Relaxed surfaces of Na3NbS4 (P-421c)

Miller indices refer to the conventional cell with roughly a = 7.1 Å, c = 7.2 Å. A slab's termination, or an adsorbate's site, needn't be the most stable one. Unless it was free, the lattice is the bulk crystal's, which may come from another functional.

A (101) slab (18 Na, 6 Nb and 24 S atoms), relaxed in r2SCAN+rVV10 with the first 24 atoms held:
48
Lattice="7.0222 0 0 0 10.1265 0 0 0 29.9986" pbc="T T F"
S 1.517 2.779 11.641
S 4.632 7.568 11.926
Na 3.511 4.83 12.059
Na 3.511 0.194 12.47
Na 0 5.257 12.47
Na 0 0.621 12.881
S 1.121 8.009 13.013
S 5.028 2.672 13.298
Na 3.511 7.458 14.588
S 2.39 4.802 14.8
S 1.994 1.116 14.914
Nb 3.511 2.822 14.999
Nb 0 7.885 14.999
S 5.505 9.591 15.085
S 5.901 5.905 15.199
Na 0 3.249 15.41
S 1.517 8.036 16.701
S 4.632 2.699 16.986
Na 3.511 10.087 17.118
Na 0 0.387 17.529
Na 3.511 5.451 17.529
Na 0 5.878 17.94
S 1.121 3.14 18.073
S 5.028 7.929 18.358
S 0.9 2.59 7.928
Na 6.991 5.383 8.029
Na 0.094 9.986 7.96
S 5.379 7.692 8.231
Na 3.39 2.251 9.479
S 2.174 6.031 9.645
S 2.428 9.617 9.681
Nb 3.691 7.716 9.825
Nb 6.958 2.592 9.998
S 5.481 4.317 10.079
S 5.788 0.659 10.305
Na 0.112 8.054 10.468
Na 3.623 2.654 19.53
S 2.277 10.049 19.694
S 1.97 6.39 19.92
Nb 3.446 8.116 20.001
Nb 0.18 2.992 20.174
S 5.939 1.091 20.317
S 5.686 4.677 20.353
Na 6.901 8.457 20.52
S 1.868 3.015 21.767
Na 3.605 0.722 22.038
Na 3.48 5.325 21.97
S 4.411 8.118 22.07

A (101) slab (18 Na, 6 Nb and 24 S atoms), relaxed in r2SCAN+rVV10 with the first 20 atoms held:
48
Lattice="7.0222 0 0 0 10.1265 0 0 0 29.5876" pbc="T T F"
S 4.632 7.568 11.926
Na 3.511 4.83 12.059
Na 3.511 0.194 12.47
Na 0 5.257 12.47
Na 0 0.621 12.881
S 1.121 8.009 13.013
S 5.028 2.672 13.298
Na 3.511 7.458 14.588
S 2.39 4.802 14.8
S 1.994 1.116 14.914
Nb 3.511 2.822 14.999
Nb 0 7.885 14.999
S 5.505 9.591 15.085
S 5.901 5.905 15.199
Na 0 3.249 15.41
S 1.517 8.036 16.701
S 4.632 2.699 16.986
Na 3.511 10.087 17.118
Na 0 0.387 17.529
Na 3.511 5.451 17.529
Na 0.589 0.051 7.802
S 1.347 2.858 7.854
Na 3.571 4.887 7.994
Na 0.038 5.496 8.079
S 5.176 7.483 8.12
S 2.52 9.7 9.7
Na 3.629 2.073 9.83
Nb 0.118 2.637 9.835
S 2.021 6.129 9.786
S 5.466 4.221 9.887
Nb 3.666 7.741 9.878
S 6.061 0.628 9.976
Na 0.086 8.156 10.525
S 1.52 2.825 11.589
S 1.112 3.28 18.011
Na 6.932 5.914 18.077
S 4.991 7.929 18.262
S 2.262 10.087 19.654
Na 3.433 2.463 19.879
S 1.885 6.498 19.924
Nb 6.976 3.057 20.013
Nb 3.448 8.16 19.977
S 5.913 1.047 20.054
S 5.313 4.636 20.091
Na 6.921 8.576 20.652
S 1.411 3.261 21.721
Na 3.355 5.372 22
S 4.457 8.05 21.978

A (100) slab (12 Na, 4 Nb and 16 S atoms), relaxed in r2SCAN+rVV10 with the first 12 atoms held:
32
Lattice="7.0222 0 0 0 7.2962 0 0 0 28.3871" pbc="T T F"
Na 0 0 12.438
Na 3.511 3.055 12.438
Nb 0 3.648 12.438
Na 3.511 6.704 12.438
S 1.517 4.936 13.559
S 5.901 2.36 13.955
S 2.39 1.288 14.432
S 5.028 6.008 14.828
Nb 3.511 0 15.949
Na 0 0.593 15.949
Na 3.511 3.648 15.949
Na 0 4.241 15.949
S 2.523 1.509 7.519
S 5.064 6.004 7.761
Na 0.099 0.544 8.804
Nb 3.586 0.051 8.867
Na 3.514 3.688 9.113
Na 6.983 4.39 9.056
S 2.004 6.032 9.935
S 4.752 1.273 10.434
S 1.134 2.392 10.908
S 5.479 4.938 11.351
S 1.968 6.007 17.036
S 4.645 1.256 17.479
S 1.241 2.375 17.953
S 5.515 4.912 18.452
Na 3.472 6.554 19.331
Na 0.003 7.257 19.274
Nb 0.075 3.598 19.52
Na 3.61 3.104 19.584
S 1.553 4.94 20.626
S 6.034 2.139 20.868

A (001) slab (12 Na, 4 Nb and 16 S atoms), relaxed in r2SCAN+rVV10:
32
Lattice="7.0222 0 0 0 7.0222 0 0 0 28.3408" pbc="T T F"
S 4.721 2.007 7.341
S 2.301 5.015 7.341
Na 0 3.511 8.017
Nb 3.511 3.511 8.538
Na 0 0 8.96
Na 3.511 0 9.143
S 1.975 2.327 9.803
S 5.048 4.695 9.803
S 5.493 1.127 11.101
S 1.529 5.896 11.101
Na 0 3.511 11.648
Na 3.511 3.511 12.257
Nb 0 0 12.383
Na 3.511 0 12.954
S 1.129 1.533 13.636
S 5.893 5.489 13.636
S 4.64 1.978 14.704
S 2.382 5.044 14.704
Na 0 3.511 15.386
Nb 3.511 3.511 15.958
Na 0 0 16.084
Na 3.511 0 16.693
S 1.982 2.384 17.24
S 5.04 4.638 17.24
S 5.486 1.184 18.537
S 1.537 5.838 18.537
Na 0 3.511 19.198
Na 3.511 3.511 19.381
Nb 0 0 19.802
Na 3.511 0 20.324
S 1.21 1.504 21
S 5.812 5.518 21

A (110) slab (18 Na, 6 Nb and 24 S atoms), relaxed in r2SCAN+rVV10 with the first 24 atoms held:
48
Lattice="7.2962 0 0 0 9.9309 0 0 0 29.7163" pbc="T T F"
S 1.288 0.28 11.758
S 4.936 4.686 11.758
Na 3.055 2.483 12.375
Na 6.704 2.483 12.375
Na 0.593 7.448 12.375
Na 4.241 7.448 12.375
S 4.936 0.28 12.993
S 1.288 4.686 12.993
S 6.008 6.831 14.578
S 2.36 8.065 14.578
Na 0 0 14.858
Nb 3.648 0 14.858
Nb 0 4.965 14.858
Na 3.648 4.965 14.858
S 2.36 1.865 15.138
S 6.008 3.1 15.138
S 1.288 5.245 16.724
S 4.936 9.651 16.724
Na 0.593 2.483 17.341
Na 4.241 2.483 17.341
Na 3.055 7.448 17.341
Na 6.704 7.448 17.341
S 4.936 5.245 17.958
S 1.288 9.651 17.958
Na 0.034 2.637 7.862
Na 0.284 7.169 7.972
S 1.078 9.859 8
S 5.628 4.994 8.118
S 2.394 3.316 9.396
Nb 3.932 4.963 9.708
Na 3.447 9.716 9.708
S 5.664 1.613 9.804
S 2.615 6.855 9.86
Nb 7.197 9.889 9.957
S 6.135 7.89 10.244
Na 0.219 5.011 10.343
Na 3.867 0.046 19.373
S 2.487 2.924 19.472
Nb 3.549 4.924 19.759
S 6.263 1.889 19.856
S 2.016 6.578 19.912
Na 7.095 4.75 20.008
Nb 0.284 9.928 20.008
S 6.042 8.282 20.32
S 1.98 0.029 21.598
Na 3.932 2.203 21.745
S 4.726 4.893 21.717
Na 3.682 7.602 21.855
